Relaxed structures: Fm-3m Xe(110) on P2/c GdTaO4(11-1)

5 cells of Xe(110) on 3 of GdTaO4(11-1), with [1-12] along [011]; the film is strained by +4.2% and +1.5% in the plane and −0.8% along its normal. The learned potential PET-MAD placed the film on the substrate, for up to three pairs of terminations. DFT then relaxed up to 6 Å on each side of the interface, with the rest of the substrate held and the rest of the film rigid, and the same atoms of each slab alone.

The interface (36 Gd, 144 O, 36 Ta and 45 Xe atoms), relaxed in r2SCAN+rVV10:
261
Lattice="-3.6184 6.7157 0 -17.2587 -6.7157 0 0 0 51.84" pbc="T T F"
O -14.568 -3.065 6.722
O -11.227 3.651 6.722
O -4.268 3.651 6.722
O -19.151 -0.294 7.036
O -12.192 -0.294 7.036
O -5.233 -0.294 7.036
O -17.642 -2.698 7.155
O -10.683 -2.698 7.155
O -7.342 4.017 7.155
O -16.319 0.164 7.464
O -9.36 0.164 7.464
O -2.401 0.164 7.464
O -17.28 -5.116 7.842
O -13.939 1.599 7.842
O -6.98 1.599 7.842
Gd -12.426 -4.22 7.938
Ta -15.868 -3.733 7.86
Gd -14.216 -0.677 7.858
Gd -7.257 -0.677 7.858
Gd -9.085 2.495 7.938
Gd -2.126 2.495 7.938
Ta -12.527 2.983 7.86
Ta -5.568 2.983 7.86
Gd -3.917 6.039 7.858
Ta -17.762 -0.974 7.981
Ta -10.803 -0.974 7.981
Ta -3.844 -0.974 7.981
O -14.532 -4.681 8.803
O -11.191 2.035 8.803
O -4.232 2.035 8.803
O -19.554 -2.12 8.942
O -15.916 -2.146 8.912
O -12.595 -2.12 8.942
O -8.957 -2.146 8.912
O -5.636 -2.12 8.942
O -5.616 4.57 8.912
O -17.869 -0.54 9.932
O -10.91 -0.54 9.932
O -3.951 -0.54 9.932
O -12.131 -4.704 10.144
O -14.271 -0.351 10.109
O -7.312 -0.351 10.109
O -8.791 2.012 10.144
O -1.832 2.012 10.144
O -3.971 6.365 10.109
O -16.378 -4.224 10.793
Ta -19.571 -1.606 10.837
Ta -12.612 -1.606 10.837
Ta -5.653 -1.606 10.837
O -13.038 2.491 10.793
O -6.079 2.491 10.793
Gd -14.26 -5.15 10.975
Gd -10.919 1.565 10.975
Gd -3.96 1.565 10.975
Gd -16.09 -1.892 11.124
Gd -9.131 -1.892 11.124
Gd -5.791 4.823 11.124
Ta -17.725 -5.434 11.203
Ta -14.384 1.281 11.203
Ta -7.425 1.281 11.203
O -13.973 -2.803 11.272
O -10.633 3.913 11.272
O -3.674 3.913 11.272
O -18.193 -2.35 11.868
O -11.234 -2.35 11.868
O -19.66 0.072 11.924
O -12.701 0.072 11.924
O -5.742 0.072 11.924
O -7.894 4.366 11.868
O -16.111 0.2 12.102
O -9.152 0.2 12.102
O -2.193 0.2 12.102
O -17.851 -4.958 13.121
O -14.51 1.757 13.121
O -7.551 1.757 13.121
O -14.302 -4.831 13.299
O -10.961 1.885 13.299
O -4.002 1.885 13.299
O -15.769 -2.409 13.355
O -8.81 -2.409 13.355
O -5.469 4.307 13.355
O -13.043 -1.956 13.988
O -6.084 -1.956 13.988
Ta -16.215 0.689 14.02
Ta -9.256 0.689 14.02
Ta -2.297 0.689 14.02
O -2.744 4.76 13.988
Gd -17.886 -2.854 14.153
Gd -10.927 -2.854 14.153
Gd -19.695 0.369 14.248
Gd -12.736 0.369 14.248
Gd -5.777 0.369 14.248
Gd -7.586 3.861 14.153
Ta -14.406 -3.174 14.381
O -17.578 -0.529 14.412
O -10.619 -0.529 14.412
O -3.66 -0.529 14.412
Ta -11.065 3.542 14.381
Ta -4.106 3.542 14.381
O -14.853 -0.076 15.046
O -7.894 -0.076 15.046
O -0.935 -0.076 15.046
O -12.701 -4.37 15.102
O -9.361 2.346 15.102
O -2.401 2.346 15.102
O -16.111 -4.242 15.28
O -12.77 2.474 15.28
O -5.811 2.474 15.28
O -14.51 -2.685 16.299
O -7.551 -2.685 16.299
O -4.211 4.031 16.299
O -17.92 -2.557 16.477
O -10.961 -2.557 16.477
O -19.387 -0.135 16.533
O -12.428 -0.135 16.533
O -5.469 -0.135 16.533
O -7.62 4.158 16.477
Ta -16.215 -3.753 17.198
O -16.662 0.318 17.167
O -9.703 0.318 17.167
O -2.744 0.318 17.167
Ta -12.875 2.963 17.198
Ta -5.916 2.963 17.198
Gd -14.545 -0.581 17.331
Gd -7.586 -0.581 17.331
Gd -4.245 6.135 17.331
Gd -12.736 -4.072 17.427
Gd -9.395 2.643 17.427
Gd -2.436 2.643 17.427
O -17.578 -4.971 17.59
Ta -18.024 -0.9 17.559
Ta -11.065 -0.9 17.559
Ta -4.106 -0.9 17.559
O -14.237 1.744 17.59
O -7.278 1.744 17.59
O -14.853 -4.518 18.224
O -11.512 2.198 18.224
O -4.553 2.198 18.224
O -16.32 -2.096 18.28
O -9.361 -2.096 18.28
O -6.02 4.62 18.28
O -19.729 -1.968 18.458
O -12.77 -1.968 18.458
O -5.811 -1.968 18.458
O -18.129 -0.411 19.477
O -11.17 -0.411 19.477
O -4.211 -0.411 19.477
O -12.416 -4.555 19.72
O -14.569 -0.277 19.666
O -7.608 -0.275 19.666
O -9.074 2.159 19.721
O -2.116 2.16 19.721
O -4.272 6.44 19.668
O -16.662 -4.117 20.334
O -13.32 2.598 20.332
O -6.362 2.598 20.337
Ta -19.849 -1.475 20.383
Ta -12.888 -1.477 20.382
Ta -5.929 -1.477 20.382
Gd -14.531 -5.032 20.475
Gd -11.191 1.684 20.477
Gd -4.233 1.686 20.483
Gd -16.366 -1.77 20.614
Gd -9.406 -1.769 20.613
Gd -6.066 4.949 20.611
O -14.228 -2.689 20.818
O -7.269 -2.689 20.811
Ta -14.677 1.393 20.763
Ta -7.719 1.392 20.766
Ta -0.761 1.395 20.767
O -3.928 4.026 20.812
O -18.504 -2.195 21.477
O -11.542 -2.2 21.474
O -19.972 0.158 21.497
O -13.01 0.156 21.494
O -6.053 0.154 21.499
O -8.202 4.515 21.475
O -16.374 0.345 21.661
O -9.412 0.347 21.664
O -2.462 0.352 21.666
O -18.051 -4.793 22.669
O -14.68 -4.756 22.711
O -14.704 1.917 22.665
O -7.744 1.914 22.673
O -11.347 1.966 22.713
O -4.401 1.965 22.727
O -16.068 -2.237 22.817
O -9.104 -2.233 22.816
O -5.764 4.488 22.809
Ta -16.465 0.791 23.615
Ta -9.505 0.796 23.62
Ta -2.551 0.799 23.621
Gd -18.174 -2.689 23.732
Gd -11.209 -2.694 23.726
Gd -7.865 4.024 23.724
Gd -16.389 -6.201 23.777
Ta -14.735 -3.174 23.765
O -13.336 -1.794 23.811
O -6.385 -1.79 23.814
Gd -13.051 0.507 23.773
Gd -6.096 0.501 23.778
Ta -11.402 3.54 23.777
Ta -4.447 3.552 23.781
O -3.046 4.929 23.817
O -17.898 -0.348 24.148
O -10.939 -0.346 24.132
O -3.98 -0.35 24.146
O -12.981 -4.223 24.483
O -9.651 2.497 24.483
O -2.698 2.498 24.488
O -15.107 0.077 24.57
O -8.154 0.095 24.6
O -1.188 0.105 24.586
O -16.05 -3.868 24.881
O -12.729 2.854 24.887
O -5.78 2.905 24.902
Xe -18.138 -2.877 27.401
Xe -10.286 -1.659 27.418
Xe -8.082 2.222 27.645
Xe -2.638 -0.53 27.661
Xe -15.764 1.073 27.79
Xe -14.009 -2.356 29.672
Xe -6.369 -1.133 29.72
Xe -19.698 0.328 29.685
Xe -11.938 1.649 29.69
Xe -4.348 2.912 29.743
Xe -17.804 -3.089 31.89
Xe -10.191 -1.762 31.86
Xe -2.527 -0.417 31.949
Xe -8.143 2.263 31.924
Xe -15.805 0.947 31.953
Xe -13.979 -2.428 34.049
Xe -6.352 -1.085 34.049
Xe -19.602 0.258 34.049
Xe -11.975 1.601 34.049
Xe -4.347 2.944 34.049
Xe -17.793 -3.1 36.196
Xe -10.165 -1.757 36.196
Xe -2.538 -0.413 36.196
Xe -15.788 0.93 36.196
Xe -8.161 2.273 36.196
Xe -13.979 -2.428 38.343
Xe -6.352 -1.085 38.343
Xe -19.602 0.258 38.343
Xe -11.975 1.601 38.343
Xe -4.347 2.944 38.343
Xe -17.806 -3.106 40.551
Xe -10.179 -1.763 40.551
Xe -2.552 -0.42 40.551
Xe -15.802 0.923 40.551
Xe -8.174 2.267 40.551
Xe -14.005 -2.451 42.739
Xe -6.378 -1.108 42.739
Xe -19.628 0.235 42.739
Xe -12.001 1.579 42.739
Xe -4.374 2.922 42.739
Xe -17.802 -3.123 44.96
Xe -10.175 -1.78 44.96
Xe -2.548 -0.437 44.96
Xe -15.798 0.906 44.96
Xe -8.17 2.249 44.96

The slab of P2/c GdTaO4(11-1) alone (36 Gd, 144 O and 36 Ta atoms), relaxed in r2SCAN+rVV10:
216
Lattice="-3.6184 6.7157 0 -17.2587 -6.7157 0 0 0 32" pbc="T T F"
O -14.568 -3.065 6.937
O -11.227 3.651 6.937
O -4.268 3.651 6.937
O -19.151 -0.294 7.251
O -12.192 -0.294 7.251
O -5.233 -0.294 7.251
O -17.642 -2.698 7.371
O -10.683 -2.698 7.371
O -7.342 4.017 7.371
O -16.319 0.164 7.679
O -9.36 0.164 7.679
O -2.401 0.164 7.679
O -17.28 -5.116 8.057
Ta -15.868 -3.733 8.075
Gd -14.216 -0.677 8.074
Gd -7.257 -0.677 8.074
O -13.939 1.599 8.057
O -6.98 1.599 8.057
Ta -12.527 2.983 8.075
Ta -5.568 2.983 8.075
Gd -3.917 6.039 8.074
Gd -12.426 -4.22 8.153
Ta -17.762 -0.974 8.196
Ta -10.803 -0.974 8.196
Ta -3.844 -0.974 8.196
Gd -9.085 2.495 8.153
Gd -2.126 2.495 8.153
O -14.532 -4.681 9.019
O -11.191 2.035 9.019
O -4.232 2.035 9.019
O -15.916 -2.146 9.127
O -8.957 -2.146 9.127
O -5.616 4.57 9.127
O -19.554 -2.12 9.158
O -12.595 -2.12 9.158
O -5.636 -2.12 9.158
O -17.869 -0.54 10.147
O -10.91 -0.54 10.147
O -3.951 -0.54 10.147
O -14.271 -0.351 10.324
O -7.312 -0.351 10.324
O -3.971 6.365 10.324
O -12.131 -4.704 10.359
O -8.791 2.012 10.359
O -1.832 2.012 10.359
O -16.378 -4.224 11.008
O -13.038 2.491 11.008
O -6.079 2.491 11.008
Ta -19.571 -1.606 11.052
Ta -12.612 -1.606 11.052
Ta -5.653 -1.606 11.052
Gd -14.26 -5.15 11.19
Gd -10.919 1.565 11.19
Gd -3.96 1.565 11.19
Gd -16.09 -1.892 11.339
Gd -9.131 -1.892 11.339
Gd -5.791 4.823 11.339
Ta -17.725 -5.434 11.418
Ta -14.384 1.281 11.418
Ta -7.425 1.281 11.418
O -13.973 -2.803 11.488
O -10.633 3.913 11.488
O -3.674 3.913 11.488
O -18.193 -2.35 12.084
O -11.234 -2.35 12.084
O -19.66 0.072 12.139
O -12.701 0.072 12.139
O -5.742 0.072 12.139
O -7.894 4.366 12.084
O -16.111 0.2 12.318
O -9.152 0.2 12.318
O -2.193 0.2 12.318
O -17.851 -4.958 13.336
O -14.51 1.757 13.336
O -7.551 1.757 13.336
O -14.302 -4.831 13.514
O -10.961 1.885 13.514
O -4.002 1.885 13.514
O -15.769 -2.409 13.57
O -8.81 -2.409 13.57
O -5.469 4.307 13.57
O -13.043 -1.956 14.204
O -6.084 -1.956 14.204
Ta -16.215 0.689 14.235
Ta -9.256 0.689 14.235
Ta -2.297 0.689 14.235
O -2.744 4.76 14.204
Gd -17.886 -2.854 14.368
Gd -10.927 -2.854 14.368
Gd -7.586 3.861 14.368
Gd -19.695 0.369 14.464
Gd -12.736 0.369 14.464
Gd -5.777 0.369 14.464
Ta -14.406 -3.174 14.597
O -17.578 -0.529 14.628
O -10.619 -0.529 14.628
O -3.66 -0.529 14.628
Ta -11.065 3.542 14.597
Ta -4.106 3.542 14.597
O -12.701 -4.37 15.317
O -14.853 -0.076 15.261
O -7.894 -0.076 15.261
O -0.935 -0.076 15.261
O -9.361 2.346 15.317
O -2.401 2.346 15.317
O -16.111 -4.242 15.496
O -12.77 2.474 15.496
O -5.811 2.474 15.496
O -14.51 -2.685 16.514
O -7.551 -2.685 16.514
O -4.211 4.031 16.514
O -17.92 -2.557 16.692
O -10.961 -2.557 16.692
O -19.387 -0.135 16.748
O -12.428 -0.135 16.748
O -5.469 -0.135 16.748
O -7.62 4.158 16.692
Ta -16.215 -3.753 17.413
O -16.662 0.318 17.382
O -9.703 0.318 17.382
O -2.744 0.318 17.382
Ta -12.875 2.963 17.413
Ta -5.916 2.963 17.413
Gd -14.545 -0.581 17.546
Gd -7.586 -0.581 17.546
Gd -4.245 6.135 17.546
Gd -12.736 -4.072 17.642
Gd -9.395 2.643 17.642
Gd -2.436 2.643 17.642
O -17.578 -4.971 17.806
Ta -18.024 -0.9 17.775
Ta -11.065 -0.9 17.775
Ta -4.106 -0.9 17.775
O -14.237 1.744 17.806
O -7.278 1.744 17.806
O -14.853 -4.518 18.439
O -11.512 2.198 18.439
O -4.553 2.198 18.439
O -16.32 -2.096 18.495
O -9.361 -2.096 18.495
O -6.02 4.62 18.495
O -19.729 -1.968 18.674
O -12.77 -1.968 18.674
O -5.811 -1.968 18.674
O -18.129 -0.411 19.692
O -11.17 -0.411 19.692
O -4.211 -0.411 19.692
O -12.418 -4.557 19.935
O -14.575 -0.277 19.881
O -7.616 -0.277 19.881
O -9.077 2.159 19.935
O -2.118 2.159 19.935
O -4.275 6.439 19.881
O -16.665 -4.117 20.548
O -13.324 2.599 20.548
O -6.365 2.599 20.548
Ta -19.851 -1.476 20.595
Ta -12.892 -1.476 20.595
Ta -5.933 -1.476 20.595
Gd -14.535 -5.031 20.698
Gd -11.194 1.685 20.698
Gd -4.235 1.684 20.698
Gd -16.367 -1.764 20.823
Gd -9.408 -1.764 20.823
Gd -6.067 4.951 20.823
O -14.23 -2.691 21.025
O -7.271 -2.691 21.025
Ta -14.681 1.394 20.98
Ta -7.721 1.394 20.98
Ta -0.762 1.394 20.98
O -3.93 4.025 21.025
O -18.504 -2.2 21.686
O -11.545 -2.2 21.686
O -19.97 0.157 21.709
O -13.011 0.157 21.709
O -6.052 0.157 21.709
O -8.205 4.516 21.686
O -16.383 0.354 21.882
O -9.424 0.354 21.882
O -2.465 0.354 21.882
O -18.047 -4.799 22.883
O -14.706 -4.751 22.94
O -14.706 1.917 22.883
O -7.747 1.917 22.883
O -11.365 1.964 22.94
O -4.406 1.965 22.94
O -16.065 -2.225 23.017
O -9.106 -2.225 23.017
O -5.766 4.49 23.017
Ta -16.473 0.8 23.84
Ta -9.514 0.8 23.84
Ta -2.555 0.8 23.839
Gd -18.171 -2.69 23.928
Gd -11.212 -2.69 23.928
Gd -7.871 4.026 23.928
Gd -16.401 -6.21 23.989
Ta -14.752 -3.164 23.992
O -13.349 -1.786 24.018
O -6.391 -1.785 24.018
Gd -13.061 0.505 23.989
Gd -6.102 0.506 23.989
Ta -11.412 3.552 23.992
Ta -4.453 3.552 23.992
O -3.05 4.93 24.018
O -17.904 -0.348 24.361
O -10.945 -0.348 24.361
O -3.986 -0.348 24.361
O -12.995 -4.212 24.698
O -9.655 2.504 24.698
O -2.696 2.504 24.698
O -15.116 0.099 24.807
O -8.157 0.099 24.806
O -1.198 0.099 24.806
O -16.092 -3.811 25.107
O -12.752 2.905 25.108
O -5.792 2.905 25.107

The strained slab of Fm-3m Xe(110) alone (45 Xe atoms), relaxed in r2SCAN+rVV10:
45
Lattice="-3.6184 6.7157 0 -17.2587 -6.7157 0 0 0 30.72" pbc="T T F"
Xe -17.822 -3.186 6.592
Xe -10.226 -1.864 6.619
Xe -2.568 -0.498 6.638
Xe -15.815 0.825 6.602
Xe -8.178 2.187 6.601
Xe -14.033 -2.533 8.809
Xe -6.399 -1.195 8.809
Xe -19.636 0.162 8.822
Xe -12.007 1.501 8.816
Xe -4.378 2.848 8.82
Xe -17.812 -3.177 11.001
Xe -10.205 -1.84 11.012
Xe -2.564 -0.485 11.017
Xe -15.81 0.858 11.012
Xe -8.189 2.175 10.995
Xe -13.967 -2.449 13.217
Xe -6.34 -1.106 13.217
Xe -19.59 0.237 13.217
Xe -11.962 1.58 13.217
Xe -4.335 2.923 13.217
Xe -17.78 -3.121 15.364
Xe -10.153 -1.778 15.364
Xe -2.526 -0.434 15.364
Xe -15.776 0.909 15.364
Xe -8.149 2.252 15.364
Xe -13.967 -2.449 17.511
Xe -6.34 -1.106 17.511
Xe -19.59 0.237 17.511
Xe -11.962 1.58 17.511
Xe -4.335 2.923 17.511
Xe -17.794 -3.127 19.719
Xe -10.167 -1.784 19.719
Xe -2.539 -0.441 19.719
Xe -15.789 0.902 19.719
Xe -8.162 2.245 19.719
Xe -13.993 -2.472 21.907
Xe -6.366 -1.129 21.907
Xe -19.616 0.214 21.907
Xe -11.989 1.558 21.907
Xe -4.361 2.901 21.907
Xe -17.79 -3.144 24.128
Xe -10.163 -1.801 24.128
Xe -2.535 -0.458 24.128
Xe -15.785 0.885 24.128
Xe -8.158 2.228 24.128
